Relaxed point defects in GaAgMgTe3 (Cc)

Each is one defect in a periodic cell, named by the atoms that it adds and removes. Nearby atoms may have rearranged, and its site needn't be the most stable one. Unless it was free, the lattice is the bulk crystal's, which may come from another functional.

Ag in place of one Te atom (Ag9Ga8Mg8Te23, charge -3), relaxed in r2SCAN+rVV10:
48
Lattice="-6.2241 -6.7783 7.1379 6.2241 -6.7783 -7.1379 9.0283 -6.7783 7.4152" pbc="T T T"
Ga 4.86 -7.844 -3.5
Te 7.432 -7.682 -2.798
Te 3.771 -10.016 -2.474
Te 3.637 -5.717 -2.501
Ga 7.785 -12.415 0.044
Ag 0.102 -8.132 0.02
Ag 7.451 -7.859 0.074
Ga 0.482 -12.445 0.185
Ga 3.271 -5.749 0.407
Te 6.324 -10.362 0.729
Te 2.626 -2.894 0.762
Te 10.186 -12.366 0.928
Te 6.08 -5.634 0.895
Mg 3.498 -11.378 0.969
Te 2.703 -8.552 0.968
Ag 2.206 -13.71 1.67
Ag -1.194 -5.341 3.428
Mg 6.488 -10.116 3.501
Ga 2.64 -8.002 3.523
Mg 2.506 -3.222 3.485
Mg -1.405 -10.195 3.576
Ag 6.342 -5.576 3.637
Ga 6.534 -14.605 3.732
Ag 10.158 -12.326 3.715
Ag 2.743 -12.015 3.675
Te -2.486 -7.705 4.274
Te 5.139 -16.718 4.477
Te 5.08 -7.946 4.466
Te 1.45 -5.713 4.453
Te 8.967 -14.689 4.599
Te 1.208 -9.947 4.596
Te 9.035 -9.902 4.577
Te 5.29 -12.431 4.702
Ag -2.136 -7.342 6.975
Ag 5.059 -7.988 7.231
Mg 5.227 -16.832 7.257
Mg 1.393 -10.319 7.326
Ga 5.506 -12.453 7.395
Mg 9.014 -9.903 7.411
Te 8.017 -12.417 8.105
Te 4.049 -10.38 8.146
Te 3.958 -14.513 8.216
Te 0.346 -7.818 8.174
Te 7.724 -17.135 8.261
Te 7.571 -7.753 8.398
Ga 4.053 -14.475 10.926
Mg 4.09 -10.213 10.918
Te 2.696 -12.446 11.875

Ag in place of one Te atom (Ag9Ga8Mg8Te23, charge -2, atomic moments summing to 0.6 μB), relaxed in r2SCAN+rVV10:
48
Lattice="-6.2241 -6.7783 7.1379 6.2241 -6.7783 -7.1379 9.0283 -6.7783 7.4152" pbc="T T T"
Ga 4.911 -7.825 -3.467
Te 7.474 -7.717 -2.755
Te 3.79 -10.004 -2.479
Te 3.672 -5.716 -2.478
Ga 7.758 -12.419 0.041
Ag 0.105 -8.079 0.003
Ag 7.455 -7.917 0.125
Ga 0.412 -12.396 0.152
Ga 3.384 -5.733 0.435
Te 6.252 -10.401 0.734
Te 2.608 -2.935 0.776
Te 10.165 -12.365 0.936
Mg 3.365 -11.321 0.87
Te 6.168 -5.639 0.93
Te 2.689 -8.497 0.975
Te 13.883 -14.49 1.257
Ag 2.045 -13.726 1.597
Ag -1.206 -5.333 3.407
Mg 6.494 -10.096 3.49
Ga 2.659 -7.979 3.54
Mg 2.523 -3.263 3.502
Mg -1.358 -10.218 3.59
Ga 6.532 -14.603 3.731
Ag 10.197 -12.331 3.722
Ag 2.693 -12.114 3.702
Ag 6.372 -5.569 3.684
Te -2.454 -7.721 4.248
Te 5.155 -16.722 4.48
Te 5.1 -7.932 4.477
Te 1.428 -5.726 4.454
Te 8.967 -14.673 4.587
Te 1.256 -9.963 4.576
Te 9.044 -9.918 4.567
Te 5.273 -12.42 4.654
Ag -2.224 -7.413 6.953
Ag 5.109 -7.95 7.244
Mg 5.238 -16.857 7.25
Mg 1.391 -10.27 7.325
Ga 5.432 -12.439 7.368
Mg 9.009 -9.937 7.386
Te 7.937 -12.413 8.081
Te 3.964 -14.533 8.227
Te 4.06 -10.332 8.155
Te 0.266 -7.788 8.169
Te 7.772 -17.122 8.25
Ga 4.083 -14.511 10.941
Mg 4.106 -10.189 10.93
Te 2.748 -12.453 11.927

Ag in place of one Mg atom (Ag9Ga8Mg7Te24, charge -1), relaxed in r2SCAN+rVV10:
48
Lattice="-6.2241 -6.7783 7.1379 6.2241 -6.7783 -7.1379 9.0283 -6.7783 7.4152" pbc="T T T"
Ga 5.079 -7.835 -3.518
Te 3.787 -9.999 -2.73
Te 7.532 -7.91 -2.688
Te 3.732 -5.743 -2.55
Mg 3.76 -10.131 0.026
Ga 0.042 -12.515 0.074
Ag 7.565 -7.993 0.079
Ga 3.873 -5.66 0.146
Ga 7.694 -12.474 0.177
Te 2.51 -12.431 0.857
Te 6.371 -10.334 0.944
Te 6.34 -5.668 0.93
Te 2.566 -3.548 0.88
Te 10.143 -12.426 0.98
Te 2.527 -7.808 1.033
Ag -1.296 -5.601 3.54
Ag 2.553 -12.362 3.632
Mg -1.259 -10.2 3.582
Mg 2.587 -3.424 3.609
Mg 6.426 -10.188 3.706
Ga 2.668 -7.857 3.715
Ag 6.369 -5.577 3.704
Ga 6.495 -14.618 3.795
Ag 10.167 -12.336 3.753
Te -2.526 -7.909 4.408
Te 1.364 -10.007 4.491
Te 5.117 -7.903 4.531
Te 5.192 -16.772 4.559
Te 8.951 -14.681 4.589
Te 8.993 -10.02 4.65
Te 1.318 -5.739 4.631
Te 5.153 -12.505 4.712
Ag -2.474 -7.991 7.183
Mg 5.193 -16.903 7.32
Mg 1.383 -10.148 7.254
Ag 5.168 -7.972 7.311
Ag 8.927 -14.752 7.368
Ga 5.319 -12.503 7.417
Ag 8.968 -10.108 7.418
Te 7.799 -17.111 8.237
Te 7.746 -12.435 8.203
Te 3.991 -10.34 8.154
Te 0.137 -7.815 8.244
Te 3.926 -14.602 8.311
Te 7.745 -7.832 8.383
Mg 3.979 -10.217 10.914
Ga 4.047 -14.688 11.006
Te 2.739 -12.536 11.929

Ag in place of one Ga atom (Ag9Ga7Mg8Te24, charge -2), relaxed in r2SCAN+rVV10:
48
Lattice="-6.2241 -6.7783 7.1379 6.2241 -6.7783 -7.1379 9.0283 -6.7783 7.4152" pbc="T T T"
Ga 5.016 -7.925 -3.531
Te 7.487 -7.898 -2.706
Te 3.732 -10.022 -2.622
Te 3.731 -5.742 -2.589
Ag 0.126 -12.51 0.029
Ag 7.571 -7.927 0.049
Mg 3.844 -10.213 0.136
Ga 3.81 -5.714 0.084
Ga 7.725 -12.473 0.204
Te 6.263 -5.653 0.892
Te 2.555 -3.543 0.871
Te 2.668 -12.438 0.975
Te 10.174 -12.423 0.979
Te 6.484 -10.292 0.98
Te 2.524 -7.853 1.031
Mg -1.319 -10.137 3.506
Ag -1.305 -5.57 3.594
Mg 2.564 -3.393 3.627
Ag 2.58 -12.336 3.69
Mg 6.413 -10.195 3.739
Ga 2.648 -7.873 3.716
Ag 6.368 -5.596 3.65
Ga 6.524 -14.65 3.807
Ag 10.154 -12.346 3.759
Te -2.564 -7.878 4.44
Te 5.18 -16.791 4.532
Te 1.31 -10 4.484
Te 5.1 -7.903 4.531
Te 8.972 -14.701 4.604
Te 9.012 -9.98 4.641
Te 1.327 -5.73 4.647
Te 5.183 -12.527 4.739
Mg 1.366 -10.17 7.228
Ag -2.432 -7.966 7.219
Mg 5.239 -16.884 7.315
Ag 5.152 -8.006 7.317
Ag 8.923 -14.757 7.388
Ga 5.324 -12.495 7.415
Mg 8.938 -10.064 7.423
Te 3.965 -10.361 8.122
Te 7.743 -17.057 8.243
Te 7.762 -12.411 8.236
Te 3.935 -14.597 8.26
Te 0.193 -7.835 8.259
Te 7.681 -7.854 8.433
Mg 3.969 -10.264 10.889
Ga 4.032 -14.559 10.954
Te 2.705 -12.516 11.814

Ag in place of one Ga atom (Ag9Ga7Mg8Te24, charge -1, atomic moments summing to 0.7 μB), relaxed in r2SCAN+rVV10:
48
Lattice="-6.2241 -6.7783 7.1379 6.2241 -6.7783 -7.1379 9.0283 -6.7783 7.4152" pbc="T T T"
Ga 4.997 -7.916 -3.509
Te 7.486 -7.899 -2.718
Te 3.746 -10.041 -2.616
Te 3.724 -5.742 -2.571
Ag 0.075 -12.505 0.027
Ag 7.588 -7.913 0.042
Mg 3.847 -10.19 0.149
Ga 3.814 -5.713 0.101
Ga 7.733 -12.476 0.192
Te 2.623 -12.458 0.934
Te 6.276 -5.664 0.909
Te 2.559 -3.537 0.872
Te 10.18 -12.429 0.973
Te 6.492 -10.289 0.956
Te 2.516 -7.843 1.035
Mg -1.319 -10.149 3.537
Ag -1.3 -5.574 3.57
Mg 2.574 -3.411 3.631
Ag 2.575 -12.372 3.688
Ag 10.159 -12.343 3.745
Mg 6.427 -10.183 3.72
Ga 2.655 -7.868 3.717
Ag 6.374 -5.598 3.672
Ga 6.516 -14.659 3.797
Te -2.553 -7.861 4.449
Te 5.184 -16.795 4.541
Te 1.33 -10.02 4.455
Te 5.107 -7.903 4.53
Te 8.965 -14.68 4.602
Te 9.018 -9.986 4.649
Te 1.322 -5.74 4.638
Te 5.185 -12.52 4.707
Mg 1.369 -10.177 7.216
Ag -2.42 -7.961 7.217
Mg 5.237 -16.886 7.324
Ag 5.146 -8.011 7.311
Ag 8.926 -14.756 7.376
Ga 5.298 -12.486 7.413
Mg 8.935 -10.072 7.432
Te 3.959 -10.354 8.133
Te 7.741 -12.424 8.22
Te 0.2 -7.835 8.246
Te 7.743 -17.037 8.27
Te 3.935 -14.592 8.275
Te 7.671 -7.86 8.448
Mg 3.981 -10.231 10.9
Ga 4.032 -14.573 10.973
Te 2.726 -12.501 11.822

Mg in place of one Te atom (Ag8Ga8Mg9Te23, charge +2), relaxed in r2SCAN+rVV10:
48
Lattice="-6.2241 -6.7783 7.1379 6.2241 -6.7783 -7.1379 9.0283 -6.7783 7.4152" pbc="T T T"
Ga 4.908 -7.819 -3.584
Te 7.458 -7.906 -2.8
Te 3.729 -9.998 -2.705
Te 3.717 -5.643 -2.599
Mg 4.058 -9.549 -0.055
Ga 0.461 -12.569 0.122
Ga 7.738 -12.435 0.139
Ag 7.598 -7.89 0.106
Ga 3.902 -5.602 0.06
Te 6.456 -10.278 0.938
Te 6.347 -5.562 0.863
Te 2.441 -3.486 0.946
Te 10.166 -12.407 0.969
Te 2.426 -7.617 1.018
Mg 2.072 -14.033 1.643
Mg -1.261 -10.109 3.475
Ag -1.277 -5.508 3.515
Ag 6.42 -5.519 3.639
Ag 10.155 -12.316 3.724
Mg 6.436 -10.111 3.708
Ga 2.724 -7.797 3.686
Mg 2.619 -3.501 3.725
Ga 6.517 -14.61 3.812
Ag 2.6 -12.35 4.118
Te 1.374 -9.955 4.359
Te -2.536 -7.814 4.358
Te 5.219 -16.754 4.531
Te 5.153 -7.819 4.485
Te 8.963 -14.64 4.567
Te 9.02 -9.99 4.64
Te 1.283 -5.757 4.631
Te 5.234 -12.459 4.714
Ag -2.24 -8.275 6.993
Mg 1.381 -10.035 7.147
Ag 5.051 -7.986 7.232
Mg 5.324 -16.935 7.288
Ag 8.832 -14.828 7.313
Ga 5.246 -12.465 7.427
Mg 8.816 -10.124 7.386
Te 7.934 -17.251 8.185
Te 7.7 -12.476 8.194
Te 3.945 -10.316 8.158
Te 3.973 -14.636 8.278
Te 7.648 -7.762 8.339
Te 0.116 -7.718 8.256
Mg 3.895 -10.222 10.92
Ga 4.018 -14.601 10.972
Te 2.746 -12.534 11.989

Mg in place of one Te atom (Ag8Ga8Mg9Te23, charge +4), relaxed in r2SCAN+rVV10:
48
Lattice="-6.2241 -6.7783 7.1379 6.2241 -6.7783 -7.1379 9.0283 -6.7783 7.4152" pbc="T T T"
Ga 5.175 -7.852 -3.577
Mg 8.948 -10.196 -3.402
Te 3.781 -5.683 -2.784
Te 3.658 -9.779 -2.662
Te 7.577 -7.941 -2.718
Mg 4.18 -11.186 -0.428
Ga 4.319 -5.285 -0.315
Ga 0.119 -12.497 -0.022
Ag 7.65 -8.122 0.007
Ga 7.69 -12.464 0.541
Te 10.209 -12.497 0.935
Te 6.459 -5.765 0.887
Te 2.479 -12.74 0.954
Te 6.341 -10.313 1.01
Te 2.452 -4.02 0.984
Mg 0.83 -6.26 2.011
Mg -1.18 -10.091 3.48
Ag 6.458 -5.381 3.608
Ag 2.612 -12.388 3.687
Ag 10.154 -12.341 3.674
Ag -1.472 -5.416 3.744
Ga 6.497 -14.611 3.814
Mg 6.388 -10.219 3.794
Te 5.241 -7.763 4.34
Te 1.412 -10.071 4.512
Te -2.483 -7.888 4.453
Ga 2.766 -7.929 4.471
Te 5.267 -16.746 4.64
Te 8.941 -14.598 4.593
Te 9.042 -10.01 4.559
Te 5.154 -12.518 4.739
Te 1.345 -5.72 4.748
Ag 5.123 -8.012 7.081
Ag -2.592 -8.303 7.194
Ag 8.483 -14.478 7.282
Mg 1.395 -10.13 7.31
Mg 9.003 -9.94 7.269
Mg 5.353 -16.942 7.388
Ga 5.048 -12.529 7.371
Te 4 -10.279 8.145
Te 8.034 -17.006 8.178
Te 3.949 -14.69 8.332
Te 7.553 -12.132 8.283
Te 0.056 -7.849 8.284
Te 7.672 -7.731 8.32
Mg 3.907 -10.164 10.907
Ga 4.093 -14.62 10.995
Te 2.761 -12.516 11.877

Mg in place of one Te atom (Ag8Ga8Mg9Te23, charge -2), loosely relaxed in r2SCAN+rVV10:
48
Lattice="-6.2241 -6.7783 7.1379 6.2241 -6.7783 -7.1379 9.0283 -6.7783 7.4152" pbc="T T T"
Ga 4.889 -7.874 -3.34
Te 7.48 -7.72 -2.716
Te 3.774 -10.131 -2.478
Te 3.66 -5.709 -2.459
Ga 7.802 -12.461 0.049
Ga 0.452 -11.932 0.007
Ag 0.024 -8.078 -0.022
Ag 7.529 -7.829 0.178
Mg 3.606 -11.056 0.437
Ga 3.376 -5.74 0.416
Ag 3.845 -13.824 0.605
Te 6.445 -10.332 0.732
Te 2.627 -2.922 0.811
Te 10.206 -12.382 0.94
Te 2.634 -8.442 0.921
Te 6.146 -5.579 0.864
Te 13.861 -14.533 1.368
Mg 1.369 -13.978 1.56
Ag 3.069 -12.302 2.88
Mg 6.52 -10.175 3.508
Ga 2.659 -8.09 3.521
Ag -1.218 -5.571 3.511
Mg 2.501 -3.314 3.541
Ag 6.272 -5.543 3.597
Ga 6.589 -14.646 3.699
Ag 10.19 -12.313 3.73
Mg -1.323 -10.113 3.746
Te 1.434 -10.275 4.366
Te 5.123 -7.961 4.385
Te 5.144 -16.715 4.495
Te 1.459 -5.817 4.468
Te 9.007 -14.694 4.591
Te 5.299 -12.495 4.65
Te 9.052 -9.906 4.617
Te -2.515 -7.707 4.714
Mg 1.458 -10.309 7.146
Ag 5.109 -7.937 7.136
Mg 5.138 -16.796 7.265
Ga 5.458 -12.452 7.37
Mg 8.991 -9.976 7.429
Te 4.093 -10.315 8.092
Te 0.323 -7.853 8.129
Te 7.93 -12.423 8.173
Te 3.99 -14.475 8.344
Te 7.602 -16.984 8.382
Mg 4.086 -10.211 10.866
Ga 4.118 -14.462 11.079
Te 2.638 -12.392 11.83

Mg in place of one Te atom (Ag8Ga8Mg9Te23, charge -4), relaxed in r2SCAN+rVV10:
48
Lattice="-6.2241 -6.7783 7.1379 6.2241 -6.7783 -7.1379 9.0283 -6.7783 7.4152" pbc="T T T"
Ga 5.085 -7.9 -3.52
Te 3.858 -10.155 -2.893
Te 7.524 -7.919 -2.636
Te 3.845 -5.734 -2.634
Ag 0.586 -8.905 -0.454
Mg 3.15 -9.892 -0.157
Ga 0.016 -12.649 0.044
Mg 0.238 -3.631 0.087
Ag 7.484 -8.073 0.176
Ga 3.941 -5.975 0.203
Ga 7.524 -12.217 0.285
Te 2.449 -12.424 0.836
Te -0.41 -6.209 0.758
Te 6.435 -5.607 0.948
Te 2.853 -3.46 0.855
Te 5.938 -10.204 0.987
Te 10.032 -12.258 1.065
Mg 2.063 -7.425 1.128
Ag -1.034 -5.666 3.388
Mg -1.159 -10.216 3.515
Ag 2.494 -12.34 3.619
Ga 2.752 -7.802 3.58
Mg 2.569 -3.425 3.593
Ga 6.371 -14.522 3.722
Mg 6.269 -10.138 3.735
Ag 6.342 -5.634 3.714
Mg 10.175 -16.877 3.832
Ag 10.266 -12.278 3.837
Te -2.528 -7.909 4.245
Te 5.195 -16.753 4.544
Te 8.844 -14.579 4.531
Te 1.361 -9.969 4.556
Te 5.084 -12.475 4.714
Te 8.918 -10.016 4.723
Te 5.115 -7.875 4.773
Te 1.396 -5.675 4.806
Ag -2.505 -7.843 6.996
Mg 5.07 -16.784 7.315
Mg 1.291 -10.022 7.29
Ga 5.719 -12.235 7.637
Ag 5.075 -7.893 7.569
Te 7.677 -17.283 8.177
Te 0.042 -7.684 8.185
Te 3.875 -14.505 8.318
Te 3.776 -10.19 8.279
Te 7.801 -8.048 8.358
Ga 4.003 -14.702 10.93
Te 2.755 -12.529 11.92

Mg in place of one Te atom (Ag8Ga8Mg9Te23, charge +1, atomic moments summing to 0.4 μB), loosely relaxed in r2SCAN+rVV10:
48
Lattice="-6.2241 -6.7783 7.1379 6.2241 -6.7783 -7.1379 9.0283 -6.7783 7.4152" pbc="T T T"
Ga 4.942 -7.831 -3.517
Te 3.716 -10.004 -2.736
Te 7.469 -7.952 -2.693
Te 3.734 -5.647 -2.578
Ga 1.036 -11.755 -0.043
Mg 3.514 -10.24 0.02
Ga 7.696 -12.463 0.149
Ga 3.905 -5.697 0.083
Ag 7.511 -8.006 0.215
Te 6.221 -10.385 0.832
Te 6.363 -5.593 0.89
Te 2.44 -3.56 0.895
Te 10.141 -12.378 0.988
Te 2.519 -7.777 1.002
Te 14.105 -14.377 1.268
Mg 1.679 -14.101 1.607
Mg -1.268 -10.068 3.532
Ag -1.272 -5.527 3.518
Mg 6.438 -10.135 3.592
Ga 2.751 -7.838 3.664
Ag 6.414 -5.509 3.667
Mg 2.604 -3.509 3.666
Ga 6.539 -14.633 3.787
Ag 10.154 -12.315 3.764
Ag 2.614 -12.432 3.967
Te 1.407 -10.017 4.33
Te 5.196 -16.748 4.539
Te -2.545 -7.784 4.474
Te 5.191 -7.849 4.477
Te 8.974 -14.664 4.593
Te 8.997 -9.953 4.619
Te 1.314 -5.794 4.613
Te 5.249 -12.477 4.676
Mg 1.426 -10.109 7.123
Ag -2.369 -8.136 7.17
Mg 5.273 -16.893 7.3
Ag 5.246 -7.863 7.254
Ag 8.92 -14.778 7.37
Ga 5.259 -12.466 7.396
Mg 8.779 -10.065 7.386
Te 4.038 -10.236 8.044
Te 7.864 -17.159 8.225
Te 7.708 -12.446 8.187
Te 0.153 -7.808 8.229
Te 3.936 -14.603 8.313
Mg 3.935 -10.195 10.797
Ga 4.031 -14.54 11.024
Te 2.779 -12.433 12.008

Mg in place of one Te atom (Ag8Ga8Mg9Te23, charge +3, atomic moments summing to 0.6 μB), relaxed in r2SCAN+rVV10:
48
Lattice="-6.2241 -6.7783 7.1379 6.2241 -6.7783 -7.1379 9.0283 -6.7783 7.4152" pbc="T T T"
Ga 5.184 -7.863 -3.537
Mg 8.858 -10.252 -3.281
Te 3.685 -9.845 -2.728
Te 7.604 -7.888 -2.727
Te 3.757 -5.719 -2.706
Mg 4.299 -11.226 -0.497
Ga 4.314 -5.254 -0.238
Ga 0.138 -12.492 -0.015
Ag 7.631 -8.069 -0.002
Ga 7.691 -12.435 0.442
Te 6.475 -5.722 0.94
Te 2.513 -12.648 0.952
Te 10.195 -12.471 1.025
Te 6.359 -10.277 1.04
Te 2.507 -3.88 1.025
Mg 1.123 -6.435 1.827
Mg -1.166 -10.142 3.544
Ga 2.529 -7.884 3.585
Ag 2.574 -12.283 3.696
Ag 6.346 -5.57 3.697
Ag -1.271 -5.452 3.72
Ga 6.445 -14.612 3.829
Ag 10.127 -12.318 3.777
Mg 6.31 -10.104 3.814
Te -2.482 -7.883 4.425
Te 4.962 -7.796 4.469
Te 5.249 -16.79 4.624
Te 8.917 -14.627 4.566
Te 1.364 -10.014 4.57
Te 8.987 -9.969 4.567
Te 5.148 -12.489 4.749
Te 1.299 -5.73 4.858
Ag -2.542 -8.201 7.178
Ag 5.141 -7.97 7.224
Ag 8.491 -14.6 7.252
Mg 1.436 -10.075 7.316
Mg 9.028 -9.988 7.289
Mg 5.312 -16.947 7.376
Ga 5.144 -12.534 7.387
Te 7.967 -17.07 8.222
Te 4.043 -10.305 8.158
Te 3.954 -14.664 8.331
Te 7.67 -12.228 8.294
Te 0.073 -7.82 8.307
Te 7.733 -7.75 8.345
Mg 3.909 -10.191 10.92
Ga 4.097 -14.607 11.002
Te 2.723 -12.523 11.885

Mg in place of one Ag atom (Ag7Ga8Mg9Te24, charge +1), relaxed in r2SCAN+rVV10:
48
Lattice="-6.2241 -6.7783 7.1379 6.2241 -6.7783 -7.1379 9.0283 -6.7783 7.4152" pbc="T T T"
Ga 5.099 -7.847 -3.484
Te 3.796 -10.006 -2.747
Te 7.54 -7.895 -2.675
Te 3.736 -5.739 -2.575
Ga 0.094 -12.498 0.027
Mg 3.81 -10.161 0.006
Ag 7.552 -7.984 0.087
Ga 3.883 -5.668 0.099
Ga 7.686 -12.485 0.209
Mg 11.365 -10.155 0.186
Te 2.523 -12.429 0.862
Te 6.319 -5.67 0.929
Te 2.574 -3.547 0.891
Te 10.135 -12.462 1.023
Te 6.394 -10.333 0.96
Te 2.56 -7.825 1.044
Ag 2.534 -12.355 3.627
Mg -1.242 -10.189 3.597
Ag -1.252 -5.597 3.58
Mg 6.386 -10.188 3.711
Ag 6.351 -5.576 3.691
Mg 2.576 -3.42 3.651
Ga 6.435 -14.634 3.797
Ag 10.173 -12.34 3.787
Ga 2.657 -7.862 3.776
Te -2.508 -7.895 4.405
Te 1.365 -10.015 4.497
Te 5.117 -7.893 4.525
Te 5.184 -16.793 4.57
Te 8.928 -14.694 4.586
Te 8.991 -9.998 4.632
Te 5.128 -12.508 4.708
Te 1.33 -5.738 4.659
Ag -2.472 -7.977 7.174
Mg 8.973 -14.72 7.346
Mg 1.365 -10.151 7.258
Ag 5.148 -7.985 7.285
Ga 5.236 -12.501 7.379
Mg 9.01 -10.101 7.381
Te 7.791 -17.095 8.223
Te 7.713 -12.422 8.205
Te 3.986 -10.336 8.153
Te 3.92 -14.605 8.32
Te 0.121 -7.825 8.261
Te 7.74 -7.791 8.384
Mg 3.999 -10.236 10.908
Ga 4.077 -14.637 11.003
Te 2.719 -12.527 11.912

Ga in place of one Te atom (Ag8Ga9Mg8Te23, charge +3), loosely relaxed in r2SCAN+rVV10:
48
Lattice="-6.2241 -6.7783 7.1379 6.2241 -6.7783 -7.1379 9.0283 -6.7783 7.4152" pbc="T T T"
Ga 4.971 -7.795 -3.557
Te 3.692 -9.916 -2.555
Te 7.392 -7.986 -2.647
Te 3.636 -5.718 -2.567
Ga 3.82 -12.184 -0.36
Mg 4.871 -8.592 -0.345
Ga 7.831 -12.59 0.135
Ag 7.53 -8.12 0.224
Ga 3.726 -5.61 0.172
Te 6.265 -10.595 0.943
Te 6.234 -5.732 0.876
Te 2.526 -3.429 0.89
Te 10.226 -12.478 0.993
Te 2.519 -7.829 0.999
Mg -1.257 -10.264 3.559
Ag 6.301 -5.582 3.648
Ag 10.103 -12.382 3.725
Mg 6.275 -10.233 3.709
Ga 2.705 -7.872 3.67
Mg 2.527 -3.48 3.659
Mg 10.131 -16.909 3.821
Ga 6.431 -14.69 3.839
Ag -1.401 -5.513 3.853
Ag 2.509 -12.463 4.239
Te -2.587 -7.95 4.335
Te 1.366 -10.027 4.367
Te 5.117 -7.901 4.524
Te 5.13 -16.828 4.551
Te 8.868 -14.646 4.631
Te 8.892 -10.08 4.593
Te 1.291 -5.816 4.626
Te 5.163 -12.56 4.791
Ag -2.223 -8.088 7.039
Mg 1.355 -10.221 7.144
Ga 8.409 -19.364 7.234
Mg 5.164 -16.905 7.307
Mg 8.975 -10.315 7.317
Ag 5.06 -8.092 7.273
Ag 8.929 -14.64 7.36
Ga 5.282 -12.493 7.479
Te 7.844 -17.081 8.196
Te 3.912 -10.389 8.211
Te 3.896 -14.623 8.335
Te 7.691 -7.986 8.349
Te 0.191 -7.86 8.266
Te 7.684 -12.456 8.444
Ga 3.968 -14.749 11.002
Te 2.715 -12.543 11.865

Ga in place of one Te atom (Ag8Ga9Mg8Te23, charge -3), relaxed in r2SCAN+rVV10:
48
Lattice="-6.2241 -6.7783 7.1379 6.2241 -6.7783 -7.1379 9.0283 -6.7783 7.4152" pbc="T T T"
Ga 5.069 -7.82 -3.459
Te 3.822 -10.023 -2.717
Te 7.53 -7.909 -2.639
Te 3.806 -5.699 -2.542
Ag 0.06 -8.126 -0.049
Mg 0.092 -3.457 0.047
Ga 0.079 -12.521 0.075
Mg 3.584 -9.884 0.103
Ga 7.65 -12.358 0.159
Mg 11.369 -10.115 0.167
Ag 7.496 -7.995 0.159
Ga 3.772 -5.998 0.303
Te 2.521 -12.362 0.857
Ga 2.31 -7.796 0.937
Te 6.335 -5.605 0.937
Te 2.701 -3.499 0.853
Te 6.235 -10.306 0.994
Te 10.1 -12.37 1.052
Ga 2.75 -7.858 3.304
Ag -1.16 -5.556 3.524
Ag 2.508 -12.337 3.647
Mg -1.148 -10.218 3.57
Mg 2.508 -3.45 3.593
Mg 6.361 -10.116 3.742
Ag 6.358 -5.61 3.7
Ga 6.44 -14.611 3.751
Ag 10.245 -12.351 3.833
Mg 10.218 -16.92 3.855
Te -2.471 -7.894 4.342
Te 5.149 -16.779 4.544
Te 1.412 -9.941 4.505
Te 8.882 -14.644 4.619
Te 5.083 -7.878 4.618
Te 5.136 -12.48 4.725
Te 8.993 -10.007 4.677
Te 1.391 -5.781 4.66
Ag -2.497 -7.883 7.126
Mg 1.329 -10.1 7.234
Ag 5.167 -7.91 7.385
Ga 5.299 -12.365 7.457
Te 7.739 -17.174 8.217
Te 7.806 -12.571 8.163
Te 3.91 -10.221 8.245
Te 0.108 -7.749 8.2
Te 3.921 -14.569 8.326
Te 7.799 -7.891 8.393
Ga 4.088 -14.656 11
Te 2.758 -12.515 11.934

Ga in place of one Te atom (Ag8Ga9Mg8Te23, charge +2, atomic moments summing to 0.6 μB), loosely relaxed in r2SCAN+rVV10:
48
Lattice="-6.2241 -6.7783 7.1379 6.2241 -6.7783 -7.1379 9.0283 -6.7783 7.4152" pbc="T T T"
Ga 4.901 -8.045 -3.575
Te 7.35 -8.04 -2.531
Te 3.66 -5.849 -2.471
Te 3.638 -10.143 -2.293
Mg 4.922 -8.381 -0.437
Ga 3.551 -12.032 -0.087
Ga 7.769 -12.555 0.145
Ga 3.67 -5.521 0.227
Ag 7.541 -8.156 0.35
Te 6.134 -10.601 0.929
Te 6.212 -5.714 0.879
Te 2.5 -3.304 0.934
Te 10.175 -12.435 1.005
Te 2.53 -7.798 1.015
Mg -1.284 -10.388 3.579
Mg 6.307 -10.256 3.683
Ga 2.704 -7.885 3.671
Ag 6.354 -5.636 3.65
Mg 2.533 -3.46 3.701
Mg 10.241 -16.875 3.756
Ga 6.466 -14.72 3.794
Ag 10.161 -12.399 3.761
Ag -1.372 -5.57 3.786
Ag 2.491 -12.526 4.262
Te 1.367 -10.065 4.35
Te -2.521 -8.02 4.361
Te 5.171 -16.865 4.525
Te 5.126 -7.937 4.509
Te 8.893 -14.672 4.63
Te 8.926 -10.073 4.554
Te 1.309 -5.818 4.624
Te 5.176 -12.591 4.752
Ga 8.374 -19.319 7.035
Mg 1.362 -10.23 7.132
Ag -2.348 -7.852 7.118
Mg 5.2 -16.92 7.281
Mg 8.956 -10.225 7.298
Ag 5.08 -8.007 7.265
Ag 8.937 -14.651 7.376
Ga 5.291 -12.493 7.441
Te 3.952 -10.354 8.144
Te 7.849 -17.092 8.194
Te 0.185 -7.881 8.235
Te 3.941 -14.645 8.306
Te 7.72 -7.885 8.262
Te 7.694 -12.42 8.38
Ga 4.057 -14.759 10.978
Te 2.805 -12.509 11.677

Ga in place of one Te atom (Ag8Ga9Mg8Te23, charge -2, atomic moments summing to 0.5 μB), relaxed in r2SCAN+rVV10:
48
Lattice="-6.2241 -6.7783 7.1379 6.2241 -6.7783 -7.1379 9.0283 -6.7783 7.4152" pbc="T T T"
Ga 5.06 -7.825 -3.45
Te 3.834 -10.066 -2.771
Te 7.515 -7.882 -2.612
Te 3.778 -5.694 -2.548
Ag 0.424 -8.363 -0.14
Mg 3.28 -9.911 -0.027
Mg 0.026 -3.486 0.034
Ga 0.058 -12.587 0.073
Ga 7.572 -12.303 0.216
Ag 7.45 -7.996 0.192
Ga 3.811 -5.822 0.257
Te 2.505 -12.422 0.856
Te 6.349 -5.569 0.947
Te 2.648 -3.446 0.856
Te 10.051 -12.346 1.044
Te 6.07 -10.263 0.956
Ga 2.484 -7.648 1.096
Ag -1.171 -5.608 3.42
Ga 2.681 -7.782 3.505
Ag 2.525 -12.342 3.645
Mg -1.151 -10.227 3.557
Mg 2.526 -3.401 3.614
Mg 6.32 -10.098 3.698
Ag 6.364 -5.614 3.713
Ga 6.481 -14.636 3.759
Ag 10.214 -12.337 3.826
Te -2.477 -7.912 4.328
Te 5.171 -16.78 4.543
Te 1.414 -9.949 4.51
Te 8.948 -14.707 4.554
Te 5.068 -7.861 4.643
Te 5.166 -12.509 4.705
Te 8.95 -10.011 4.659
Te 1.337 -5.703 4.704
Ag -2.414 -7.892 7.099
Mg 1.442 -10.124 7.236
Mg 5.177 -16.915 7.303
Ga 5.397 -12.529 7.406
Ag 5.104 -7.904 7.411
Te 7.921 -12.725 8.08
Te 7.785 -17.19 8.199
Te 4.059 -10.362 8.166
Te 0.161 -7.791 8.217
Te 3.911 -14.61 8.308
Te 7.748 -7.913 8.409
Mg 4.018 -10.223 10.91
Ga 4.079 -14.679 10.994
Te 2.757 -12.547 11.929
